Relaxed structures from a DFT study of an O vacancy near the interface of SiO2 on Si0.75Ge0.25(001) strained to Si

They can include metastable forms and reference structures, such as a clean host or a free molecule. Learned potentials proposed many of the starting structures, and made any amorphous part.

A reaction's end (Ge20H8O68Si113), relaxed in r2SCAN:
209
Lattice="10.8886 0 0 0 10.8886 0 0.5327 0.1803 30.2467" pbc="T T T"
O 2.817 8.212 0.144
O 8.331 2.721 0.245
Si 4.422 4.12 0.644
Si 1.662 7.114 0.588
Si 3.94 9.333 0.62
Si 1.291 1.304 0.717
Si 9.155 9.117 0.745
Si 7.259 1.575 0.763
Si 9.446 3.793 0.83
Si 7.462 7.393 0.755
Si 2.822 5.427 1.836
Si 5.587 8.22 1.933
Si 2.834 0.055 1.967
Si 8.328 5.539 1.964
Si 0.106 8.215 1.966
Si 5.696 2.779 2.062
Si 8.303 10.863 2.094
Si 0.051 2.629 2.178
Si 4.221 1.418 3.326
Si 1.508 4.091 3.314
Si 4.21 6.792 3.25
Si 1.478 9.57 3.341
Si 7.009 4.168 3.399
Si 9.707 6.821 3.374
Si 6.857 9.567 3.402
Si 9.619 1.295 3.517
Si 2.878 8.187 4.649
Si 2.88 2.779 4.706
Ge 5.538 5.466 4.738
Si 8.301 8.204 4.705
Ge 5.515 0.037 4.787
Si 8.319 2.772 4.781
Ge 0.147 5.428 4.758
Ge 0.131 10.839 4.838
Ge 1.524 1.415 6.147
Ge 1.542 6.851 6.127
Ge 6.948 6.859 6.141
Si 4.159 9.516 6.136
Ge 6.935 1.427 6.174
Si 4.192 4.1 6.152
Si 9.669 4.077 6.177
Si 9.613 9.497 6.186
Si 5.549 2.778 7.542
Si 8.306 5.449 7.515
Si 2.872 5.466 7.544
Si 5.548 8.213 7.526
Si 11.008 8.171 7.524
Si 2.849 10.892 7.525
Si 8.296 10.904 7.546
Si 11.019 2.744 7.557
Si 4.186 1.403 8.863
Si 9.641 1.39 8.917
Si 1.513 4.088 8.898
Si 6.949 4.104 8.892
Si 9.653 6.812 8.874
Si 4.209 6.853 8.912
Si 1.479 9.533 8.879
Si 6.917 9.555 8.896
Si 8.3 8.18 10.217
Si 2.882 2.752 10.27
Si 8.296 2.769 10.287
Ge 10.998 5.426 10.271
Ge 5.578 5.458 10.289
Si 2.85 8.227 10.274
Ge 5.524 10.938 10.265
Ge 10.998 10.874 10.29
Si 9.597 9.492 11.644
Ge 1.535 1.377 11.68
Ge 6.89 1.441 11.702
Si 4.22 4.086 11.687
Si 9.642 4.09 11.703
Ge 1.509 6.818 11.668
Ge 6.985 6.847 11.697
Si 4.16 9.606 11.682
Si 11.025 2.729 13.022
Si 10.938 8.129 13.012
Si 5.561 8.27 12.97
Si 8.226 10.847 12.982
Si 8.33 5.45 13.123
Si 2.907 5.451 13.051
Si 5.534 2.805 13.164
Si 2.858 10.929 13.165
Si 9.606 1.312 14.248
Si 4.267 6.925 14.329
Si 1.417 9.439 14.344
Si 1.537 4.063 14.368
Si 6.873 9.553 14.415
Si 6.957 4.15 14.529
Si 9.655 6.83 14.514
Si 4.183 1.47 14.589
Si 10.893 10.783 15.592
Si 8.371 2.66 15.71
Si 2.805 8.13 15.712
Ge 11.12 5.419 15.803
Ge 5.728 5.787 15.833
Si 8.262 8.253 15.798
Si 3 3.056 15.947
Ge 5.577 10.933 15.903
O 1.069 0.905 16.327
Si 10.075 3.641 16.976
Si 4.031 4.808 17.062
Si 1.975 6.417 17.109
Si 3.951 9.618 17.083
Si 9.424 9.774 17.096
Si 7.289 1.173 17.165
O 2.313 2.665 17.449
Si 0.808 2.036 17.457
Ge 6.929 7.209 17.484
O 8.371 10.92 17.696
H 3.011 10.536 17.785
H 9.63 4.008 18.333
O 4.895 4.13 18.309
O 10.116 8.91 18.32
O 6.678 2.086 18.383
O 1.204 7.045 18.442
Si 5.326 8.578 18.607
O 11.212 1.272 18.797
Si 6.195 3.494 19.04
O 7.466 4.517 19.101
O 9.604 6.397 19.126
Si 10.712 7.6 19.096
Si 8.011 6.046 19.34
O 5.937 9.85 19.47
H 3.221 4.929 19.717
H 2.75 5.5 19.703
O 4.708 7.542 19.736
Si 10.893 1.223 20.376
O 5.718 3.188 20.541
O 11.09 8.094 20.592
O 9.296 1.125 20.706
O 7.78 6.345 20.937
O 0.681 10.744 20.941
O 4.654 0.806 20.999
O 0.599 2.572 21.01
Si 5.617 10.403 20.965
O 3.187 2.934 21.305
Si 4.532 7.658 21.351
Si 4.678 2.362 21.452
Si 10.931 9.383 21.555
O 7.017 10.847 21.62
O 3.024 7.205 21.726
Si 8.588 0.178 21.831
O 1.507 4.918 21.809
O 4.865 9.198 21.762
O 9.34 9.631 21.787
Si 1.724 3.297 21.906
O 5.539 6.688 22.151
Si 7.037 6.129 22.369
Si 2.338 6.044 22.625
O 7.007 4.568 22.823
O 5.239 2.54 22.962
O 0.774 9.114 22.96
O 8.799 0.856 23.276
O 1.518 2.73 23.401
O 3.523 5.226 23.364
O 7.719 6.978 23.573
Si 6.248 3.502 23.79
O 1.418 6.712 23.765
H 1.977 3.153 24.134
Si 0.676 8.08 24.192
O 10.036 7.73 24.491
O 7.277 2.554 24.592
Si 8.132 1.185 24.704
O 5.399 4.337 24.892
Si 3.977 5.095 24.9
Si 8.585 7.221 24.92
O 7.193 10.814 25.154
O 1.341 8.726 25.496
O 2.801 4.191 25.567
O 4.103 6.555 25.567
O 9.352 1.436 25.734
O 8.709 5.815 25.733
O 7.959 8.372 25.886
O 5.442 8.843 25.96
H 2.879 10.631 26.131
Si 6.891 9.565 26.152
O 0.774 2.712 26.398
Si 4.554 7.666 26.656
Si 2.16 9.473 26.67
Si 10.168 2.247 26.863
Si 2.054 3.579 26.865
O 9.354 3.616 27.198
Si 8.969 5.195 27.207
O 3.235 8.388 27.262
O 3.119 2.623 27.61
O 5.279 4.18 27.658
O 6.941 10.192 27.653
O 1.646 4.811 27.818
O 5.409 6.861 27.785
O 1.118 9.987 27.8
O 10.188 6.039 27.898
O 5.394 1.47 27.96
O 10.355 1.208 28.1
O 7.607 5.37 28.055
Si 4.581 2.835 28.26
Si 6.027 5.465 28.338
Si 6.165 0.25 28.715
Si 0.581 5.555 28.776
Si 11.033 10.795 28.806
O 9.926 9.77 29.413
O 1.37 6.765 29.504
O 5.1 10.22 29.523
H 7.716 7.338 29.566
O 7.227 0.949 29.705
O 10.912 4.48 29.837
O 4.449 3.121 29.85
O 5.781 5.377 29.945
H 2.353 2.438 29.986
O 0.96 0.379 30.114

A reaction's end (Ge20H8O68Si113), relaxed in HSE06:
209
Lattice="10.8886 0 0 0 10.8886 0 0.5327 0.1803 30.2467" pbc="T T T"
O 2.844 8.212 0.176
O 8.346 2.731 0.279
Si 1.688 7.115 0.613
Si 3.964 9.334 0.648
Si 1.314 1.299 0.729
Si 4.446 4.135 0.656
Si 7.276 1.582 0.784
Si 7.49 7.4 0.789
Si 9.184 9.128 0.767
Si 9.463 3.799 0.858
Si 2.85 5.436 1.859
Si 2.847 0.05 1.989
Si 8.348 5.544 1.994
Si 0.128 8.217 1.984
Si 5.611 8.223 1.957
Si 5.71 2.784 2.075
Si 8.321 10.869 2.111
Si 0.073 2.626 2.189
Si 4.234 1.422 3.337
Si 1.531 4.091 3.323
Si 4.231 6.798 3.271
Si 7.023 4.17 3.415
Si 9.727 6.827 3.392
Si 1.496 9.568 3.361
Si 6.879 9.571 3.417
Si 9.638 1.301 3.531
Si 2.899 2.783 4.718
Si 2.897 8.19 4.665
Si 8.321 8.21 4.717
Ge 5.531 0.042 4.796
Si 8.336 2.777 4.79
Ge 0.169 5.428 4.767
Ge 5.555 5.468 4.755
Ge 0.146 10.841 4.851
Ge 1.561 6.853 6.138
Si 4.177 9.521 6.146
Ge 1.541 1.42 6.157
Ge 6.951 1.432 6.183
Si 4.207 4.103 6.165
Si 9.686 4.081 6.185
Ge 6.966 6.864 6.152
Si 9.627 9.5 6.199
Si 5.565 2.782 7.549
Si 8.325 5.451 7.52
Si 0.134 8.174 7.53
Si 5.563 8.218 7.533
Si 2.866 10.894 7.532
Si 0.145 2.749 7.564
Si 2.889 5.468 7.554
Si 8.311 10.908 7.554
Si 4.202 1.406 8.867
Si 9.654 1.396 8.92
Si 1.527 4.091 8.902
Si 6.967 4.108 8.893
Si 9.668 6.815 8.877
Si 4.223 6.86 8.916
Si 1.495 9.536 8.881
Si 6.931 9.559 8.9
Si 8.314 8.183 10.214
Si 2.897 2.755 10.268
Si 8.311 2.775 10.288
Ge 11.012 5.431 10.275
Ge 5.594 5.462 10.287
Si 2.863 8.232 10.276
Ge 5.538 10.941 10.27
Ge 11.011 10.877 10.288
Si 9.611 9.493 11.639
Ge 1.549 1.382 11.676
Ge 6.906 1.446 11.704
Si 4.233 4.089 11.68
Si 9.652 4.096 11.705
Ge 1.524 6.823 11.672
Ge 6.999 6.854 11.695
Si 4.166 9.61 11.684
Si 11.039 2.735 13.016
Si 2.924 5.452 13.046
Si 10.949 8.137 13.011
Si 5.568 8.27 12.964
Si 8.242 10.845 12.975
Si 8.339 5.458 13.122
Si 5.544 2.813 13.156
Si 2.865 10.934 13.164
Si 9.625 1.313 14.234
Si 4.28 6.922 14.326
Si 1.425 9.446 14.345
Si 1.55 4.069 14.36
Si 6.879 9.556 14.401
Si 6.96 4.159 14.518
Si 9.664 6.839 14.509
Si 4.19 1.48 14.575
Si 10.889 10.78 15.593
Si 8.38 2.665 15.673
Si 2.82 8.13 15.7
Ge 11.133 5.424 15.789
Ge 5.731 5.786 15.841
Si 8.256 8.255 15.787
Si 3.013 3.067 15.936
Ge 5.58 10.936 15.881
O 1.056 0.873 16.367
Si 10.079 3.638 16.941
Si 7.282 1.198 17.129
Si 4.021 4.825 17.08
Si 1.975 6.435 17.106
Si 3.963 9.619 17.071
Si 9.399 9.786 17.08
O 2.326 2.647 17.418
Si 0.814 2.042 17.456
Ge 6.936 7.214 17.481
O 8.36 10.947 17.667
H 3.021 10.535 17.767
O 6.649 2.137 18.312
H 9.602 4.013 18.284
O 10.079 8.928 18.311
O 4.858 4.182 18.361
O 1.192 7.109 18.402
Si 5.334 8.585 18.603
O 0.34 1.348 18.833
Si 6.181 3.518 19.028
H 1.628 4.296 19.021
O 7.456 4.535 19.088
O 9.613 6.408 19.114
Si 10.703 7.629 19.076
H 1.036 4.626 19.328
Si 8.023 6.052 19.338
O 5.935 9.856 19.466
O 4.725 7.545 19.73
Si 10.908 1.242 20.403
O 5.748 3.162 20.528
O 11.086 8.114 20.57
O 9.311 1.138 20.724
O 7.811 6.334 20.939
O 0.691 10.748 20.926
O 4.668 0.802 21.011
Si 5.63 10.402 20.964
O 0.608 2.557 21.1
O 3.211 2.934 21.277
Si 4.561 7.66 21.345
Si 4.698 2.36 21.443
Si 10.94 9.393 21.543
O 7.034 10.84 21.607
O 3.06 7.195 21.711
Si 8.599 0.184 21.836
O 1.565 4.917 21.801
O 4.882 9.198 21.76
O 9.355 9.644 21.791
Si 1.771 3.296 21.926
O 5.58 6.706 22.144
Si 7.069 6.135 22.372
Si 2.369 6.052 22.622
O 7.015 4.578 22.833
O 0.788 9.119 22.943
O 5.25 2.555 22.951
O 8.794 0.853 23.285
O 1.618 2.752 23.431
O 3.546 5.25 23.385
O 7.76 6.974 23.577
O 1.432 6.725 23.742
Si 6.254 3.508 23.789
H 2.065 3.202 24.153
Si 0.699 8.094 24.179
O 10.064 7.747 24.5
O 7.28 2.557 24.587
Si 8.142 1.198 24.712
O 5.404 4.329 24.898
Si 3.997 5.108 24.917
Si 8.615 7.237 24.926
O 7.211 10.834 25.186
O 1.378 8.742 25.472
O 2.813 4.22 25.589
O 4.142 6.563 25.581
O 9.37 1.469 25.725
O 8.745 5.841 25.752
O 7.98 8.392 25.878
O 5.468 8.85 25.987
H 2.896 10.645 26.144
Si 6.913 9.578 26.171
O 0.796 2.723 26.418
Si 4.576 7.673 26.673
Si 2.175 9.479 26.665
Si 10.187 2.259 26.865
Si 2.073 3.592 26.882
O 9.378 3.63 27.205
Si 8.996 5.21 27.222
O 3.249 8.394 27.258
O 3.148 2.643 27.617
O 5.321 4.18 27.676
O 6.954 10.2 27.674
O 1.66 4.808 27.847
O 5.42 6.862 27.804
O 1.119 9.98 27.787
O 10.213 6.042 27.923
O 5.406 1.474 27.997
O 10.365 1.201 28.085
O 7.632 5.391 28.061
Si 4.605 2.848 28.278
Si 6.053 5.472 28.352
Si 6.185 0.256 28.742
Si 0.601 5.558 28.804
Si 11.052 10.798 28.801
O 9.957 9.78 29.438
O 1.399 6.757 29.534
H 7.748 7.337 29.602
O 5.132 10.225 29.56
O 7.246 0.958 29.727
O 4.458 3.149 29.861
O 10.924 4.495 29.87
H 2.41 2.44 30.027
O 5.812 5.383 29.958
O 0.996 0.399 30.088

A reaction's end (Ge20H8O68Si113), relaxed in HSE06:
209
Lattice="10.8886 0 0 0 10.8886 0 0.5327 0.1803 30.2467" pbc="T T T"
O 2.832 8.212 0.19
O 8.334 2.731 0.285
Si 1.678 7.113 0.625
Si 1.297 1.294 0.731
Si 4.422 4.139 0.651
Si 3.947 9.336 0.665
Si 7.26 1.585 0.788
Si 7.472 7.402 0.795
Si 9.165 9.129 0.772
Si 9.452 3.798 0.865
Si 2.838 5.438 1.872
Si 2.829 0.051 1.999
Si 8.332 5.544 1.995
Si 0.111 8.217 1.988
Si 5.597 8.225 1.97
Si 5.688 2.786 2.071
Si 8.305 10.871 2.117
Si 0.061 2.623 2.196
Si 4.219 1.424 3.342
Si 1.518 4.09 3.333
Si 4.218 6.8 3.284
Si 7.006 4.17 3.414
Si 9.71 6.827 3.394
Si 1.478 9.568 3.367
Si 6.866 9.573 3.428
Si 9.623 1.301 3.539
Si 2.887 2.783 4.727
Si 2.881 8.194 4.673
Si 8.309 8.209 4.725
Ge 5.517 0.046 4.804
Si 8.319 2.78 4.794
Ge 0.152 5.431 4.772
Ge 5.544 5.468 4.763
Ge 0.133 10.84 4.858
Ge 1.541 6.858 6.143
Ge 1.529 1.419 6.166
Ge 6.938 1.436 6.192
Si 4.199 4.101 6.174
Si 9.67 4.083 6.191
Ge 6.955 6.863 6.161
Si 4.162 9.525 6.155
Si 9.618 9.498 6.206
Si 2.873 5.472 7.549
Si 8.313 5.452 7.534
Si 5.55 8.22 7.538
Si 11.011 8.179 7.547
Si 2.855 10.899 7.547
Si 5.556 2.784 7.567
Si 11.019 2.75 7.567
Si 8.302 10.907 7.554
Si 4.192 1.409 8.886
Si 9.642 1.394 8.922
Si 1.518 4.096 8.898
Si 6.96 4.108 8.915
Si 9.654 6.818 8.893
Si 4.203 6.859 8.912
Si 1.485 9.543 8.899
Si 6.924 9.561 8.9
Si 8.294 8.189 10.227
Si 2.885 2.772 10.275
Si 8.305 2.759 10.304
Ge 11.006 5.427 10.276
Ge 5.566 5.466 10.289
Si 2.86 8.232 10.283
Ge 5.542 10.94 10.279
Ge 11.002 10.894 10.305
Si 9.593 9.509 11.644
Ge 1.541 1.411 11.69
Ge 6.895 1.44 11.735
Si 4.225 4.091 11.702
Si 9.664 4.076 11.706
Ge 1.518 6.82 11.671
Ge 6.955 6.864 11.696
Si 4.181 9.6 11.688
Si 10.937 8.143 12.988
Si 5.557 8.277 13.024
Si 8.236 10.847 13.016
Si 11.052 2.754 13.073
Si 8.293 5.421 13.056
Si 2.922 5.466 13.063
Si 2.895 10.958 13.13
Si 5.526 2.808 13.189
Si 9.608 1.332 14.278
Si 1.44 9.494 14.26
Si 1.58 4.109 14.42
Si 9.587 6.816 14.397
Si 4.242 6.93 14.381
Si 6.954 4.164 14.525
Si 6.876 9.568 14.471
Si 4.181 1.462 14.619
Si 10.927 10.773 15.553
Si 8.334 2.656 15.735
Ge 11.002 5.455 15.704
Si 2.785 8.233 15.672
Si 8.257 8.173 15.771
Ge 5.719 5.786 15.855
Si 3.018 3.041 16.012
Ge 5.598 10.968 15.986
O 1.066 0.872 16.36
Si 10.069 3.656 16.919
Si 1.675 6.652 16.973
Si 9.498 9.654 17.002
Si 3.981 9.603 17.12
Si 4.527 4.345 17.195
H 2.717 5.631 17.214
Si 7.415 1.102 17.262
Si 0.768 2.036 17.443
O 2.261 2.678 17.47
Ge 6.98 7.129 17.516
O 8.456 10.778 17.561
O 5.787 3.411 17.704
H 3.065 10.496 17.883
H 9.707 4.085 18.278
O 10.094 8.901 18.326
O 1.157 7.144 18.444
H 3.947 4.852 18.46
Si 5.386 8.536 18.613
O 11.128 1.308 18.784
O 7.293 1.777 18.761
Si 6.641 3.228 19.056
O 9.645 6.423 19.245
Si 10.701 7.655 19.161
O 7.727 4.414 19.278
Si 8.079 6 19.419
O 5.992 9.831 19.444
O 4.78 7.532 19.77
O 5.69 3.221 20.345
Si 10.893 1.299 20.375
O 11.119 8.185 20.625
O 9.323 1.228 20.79
O 4.691 0.841 20.879
O 0.636 2.664 20.924
Si 5.656 10.439 20.911
O 7.752 6.386 20.972
O 0.698 10.834 20.952
O 3.221 2.983 21.198
Si 4.703 2.398 21.319
Si 4.574 7.717 21.371
O 1.595 5.008 21.65
Si 10.95 9.479 21.574
O 7.034 10.905 21.59
O 3.057 7.296 21.722
O 4.895 9.266 21.738
Si 1.773 3.388 21.798
O 9.356 9.703 21.781
Si 8.595 0.239 21.851
O 5.553 6.772 22.232
Si 7.039 6.176 22.414
Si 2.336 6.12 22.56
O 5.276 2.578 22.821
O 6.99 4.611 22.84
O 0.769 9.218 22.99
O 8.769 0.863 23.321
O 1.546 2.857 23.3
O 3.473 5.293 23.356
O 7.755 6.995 23.612
Si 6.211 3.514 23.749
O 1.347 6.759 23.656
H 1.975 3.283 24.046
Si 0.676 8.131 24.175
O 10.043 7.81 24.527
O 7.212 2.559 24.575
Si 8.088 1.21 24.731
O 5.314 4.299 24.844
Si 3.932 5.119 24.882
Si 8.609 7.265 24.958
O 7.162 10.842 25.199
O 1.4 8.709 25.476
O 2.742 4.238 25.551
O 4.109 6.557 25.576
O 9.3 1.494 25.759
O 8.758 5.866 25.773
O 7.958 8.406 25.913
O 5.44 8.843 25.983
Si 6.877 9.583 26.184
H 2.881 10.64 26.16
O 0.764 2.713 26.402
Si 4.552 7.665 26.67
Si 2.164 9.47 26.676
Si 10.157 2.267 26.878
Si 2.037 3.596 26.856
O 9.375 3.65 27.23
Si 8.99 5.228 27.242
O 3.236 8.388 27.278
O 3.131 2.662 27.581
O 5.317 4.179 27.664
O 6.914 10.203 27.687
O 1.624 4.804 27.832
O 5.402 6.857 27.796
O 1.092 9.97 27.784
O 5.372 1.478 28.006
O 10.196 6.062 27.959
O 10.351 1.203 28.092
O 7.617 5.402 28.067
Si 4.579 2.859 28.265
Si 6.038 5.472 28.35
Si 6.155 0.265 28.753
Si 0.591 5.556 28.815
Si 11.033 10.795 28.803
O 9.936 9.781 29.442
O 1.405 6.746 29.541
H 7.724 7.344 29.609
O 5.108 10.236 29.58
O 7.226 0.969 29.728
O 4.417 3.171 29.846
O 10.922 4.489 29.881
H 2.391 2.431 30.024
O 5.79 5.385 29.954
O 0.984 0.389 30.089

A reaction's end (Ge20H8O68Si113), relaxed in r2SCAN:
209
Lattice="10.8886 0 0 0 10.8886 0 0.5327 0.1803 30.2467" pbc="T T T"
O 2.817 8.211 0.142
O 8.33 2.721 0.243
Si 4.42 4.119 0.642
Si 1.66 7.114 0.586
Si 3.94 9.333 0.618
Si 1.29 1.303 0.713
Si 9.154 9.117 0.743
Si 7.258 1.575 0.762
Si 9.445 3.794 0.828
Si 7.461 7.393 0.754
Si 2.819 5.426 1.834
Si 5.586 8.219 1.932
Si 2.833 0.054 1.964
Si 8.327 5.539 1.963
Si 0.104 8.215 1.964
Si 5.694 2.778 2.06
Si 8.301 10.862 2.092
Si 0.049 2.627 2.175
Si 4.208 6.79 3.248
Si 4.219 1.417 3.324
Si 1.506 4.089 3.312
Si 1.476 9.569 3.339
Si 7.007 4.167 3.398
Si 9.705 6.821 3.372
Si 6.856 9.566 3.4
Si 9.617 1.294 3.516
Si 2.876 8.186 4.647
Si 2.878 2.777 4.705
Ge 5.535 5.464 4.737
Si 8.299 8.203 4.704
Ge 5.513 0.035 4.785
Si 8.316 2.771 4.778
Ge 0.145 5.426 4.756
Ge 0.129 10.837 4.836
Ge 1.522 1.414 6.145
Ge 1.54 6.85 6.125
Ge 6.946 6.858 6.139
Si 4.157 9.515 6.134
Ge 6.932 1.426 6.172
Si 4.19 4.098 6.152
Si 9.667 4.075 6.175
Si 9.61 9.495 6.185
Si 5.547 2.775 7.541
Si 8.304 5.447 7.513
Si 2.869 5.464 7.543
Si 5.545 8.211 7.524
Si 11.005 8.169 7.522
Si 2.846 10.889 7.523
Si 8.293 10.903 7.545
Si 11.017 2.742 7.555
Si 4.184 1.399 8.862
Si 9.638 1.389 8.915
Si 1.509 4.086 8.896
Si 6.947 4.102 8.89
Si 9.651 6.808 8.872
Si 4.206 6.852 8.91
Si 1.477 9.531 8.878
Si 6.913 9.553 8.894
Si 8.296 8.177 10.214
Si 2.879 2.75 10.267
Si 8.295 2.768 10.286
Ge 10.994 5.423 10.272
Ge 5.575 5.456 10.287
Si 2.847 8.225 10.273
Ge 5.519 10.933 10.266
Ge 10.994 10.872 10.289
Si 9.595 9.488 11.64
Ge 1.531 1.377 11.678
Ge 6.889 1.438 11.698
Si 4.216 4.084 11.683
Si 9.638 4.088 11.708
Ge 1.507 6.815 11.667
Ge 6.983 6.846 11.695
Si 4.153 9.602 11.685
Si 11.025 2.728 13.026
Si 10.934 8.124 13.01
Si 5.557 8.262 12.971
Si 8.223 10.843 12.976
Si 2.904 5.448 13.051
Si 8.325 5.452 13.126
Si 5.533 2.804 13.157
Si 2.849 10.928 13.165
Si 9.604 1.306 14.243
Si 4.265 6.915 14.333
Si 1.407 9.436 14.344
Si 1.536 4.064 14.374
Si 6.869 9.551 14.409
Si 6.948 4.15 14.528
Si 9.654 6.829 14.519
Si 4.18 1.473 14.579
Si 10.877 10.771 15.598
Si 8.367 2.659 15.695
Si 2.803 8.128 15.706
Ge 11.117 5.416 15.813
Ge 5.716 5.775 15.85
Si 8.256 8.256 15.796
Si 3.011 3.061 15.947
Ge 5.568 10.931 15.89
O 1.059 0.88 16.338
Si 10.071 3.626 16.969
Si 7.267 1.188 17.147
Si 4.013 4.821 17.098
Si 1.963 6.435 17.12
Si 3.946 9.618 17.076
Si 9.397 9.784 17.104
O 2.326 2.631 17.433
Si 0.812 2.025 17.456
Ge 6.927 7.211 17.478
O 8.347 10.938 17.693
H 3.007 10.534 17.781
O 6.628 2.118 18.337
H 9.608 3.981 18.323
O 10.07 8.93 18.346
O 4.839 4.173 18.386
O 1.19 7.109 18.424
Si 5.324 8.577 18.597
O 0.34 1.291 18.817
Si 6.17 3.51 19.044
H 1.641 4.272 19.021
O 7.447 4.526 19.086
O 9.604 6.393 19.111
Si 10.692 7.617 19.096
H 1.075 4.622 19.349
Si 8.009 6.048 19.332
O 5.931 9.847 19.466
O 4.708 7.531 19.72
Si 10.897 1.21 20.39
O 5.752 3.161 20.552
O 11.067 8.08 20.602
O 9.296 1.108 20.7
O 7.791 6.338 20.933
O 0.679 10.722 20.936
O 4.654 0.796 21.009
Si 5.614 10.393 20.964
O 0.595 2.537 21.074
O 3.2 2.933 21.264
Si 4.535 7.646 21.335
Si 4.686 2.355 21.45
Si 10.925 9.371 21.564
O 7.016 10.833 21.619
O 3.028 7.187 21.7
Si 8.585 0.173 21.833
O 1.536 4.904 21.787
O 4.862 9.184 21.754
O 9.338 9.626 21.81
Si 1.752 3.282 21.908
O 5.544 6.678 22.135
Si 7.041 6.124 22.363
Si 2.347 6.034 22.611
O 7.009 4.563 22.82
O 5.225 2.547 22.966
O 0.778 9.105 22.965
O 8.792 0.869 23.27
O 1.596 2.734 23.415
O 3.532 5.228 23.363
O 7.717 6.975 23.569
O 1.418 6.697 23.746
Si 6.244 3.504 23.79
H 2.058 3.176 24.135
Si 0.679 8.062 24.189
O 10.038 7.711 24.486
O 7.269 2.553 24.595
Si 8.13 1.189 24.702
O 5.404 4.346 24.894
Si 3.982 5.103 24.901
Si 8.584 7.216 24.917
O 7.198 10.815 25.152
O 1.345 8.695 25.499
O 2.807 4.199 25.57
O 4.103 6.563 25.565
O 9.354 1.441 25.728
O 8.699 5.811 25.733
O 7.964 8.373 25.879
O 5.447 8.845 25.959
Si 6.897 9.566 26.149
H 2.866 10.622 26.111
O 0.775 2.717 26.396
Si 4.558 7.67 26.657
Si 2.157 9.464 26.664
Si 10.169 2.248 26.859
Si 2.056 3.582 26.863
O 9.353 3.614 27.198
Si 8.967 5.194 27.207
O 3.241 8.393 27.266
O 3.12 2.624 27.606
O 5.281 4.18 27.657
O 6.946 10.192 27.652
O 1.649 4.811 27.819
O 5.413 6.861 27.783
O 1.113 9.982 27.791
O 10.189 6.038 27.892
O 5.395 1.468 27.958
O 10.356 1.206 28.093
O 7.609 5.369 28.061
Si 4.583 2.834 28.257
Si 6.028 5.465 28.338
Si 6.167 0.249 28.713
Si 0.58 5.557 28.773
Si 11.033 10.793 28.8
O 9.926 9.77 29.411
O 1.367 6.767 29.502
O 5.103 10.217 29.521
H 7.715 7.339 29.564
O 7.227 0.949 29.704
O 4.449 3.119 29.848
O 10.909 4.483 29.835
O 5.779 5.378 29.945
H 2.353 2.44 29.985
O 0.965 0.378 30.104
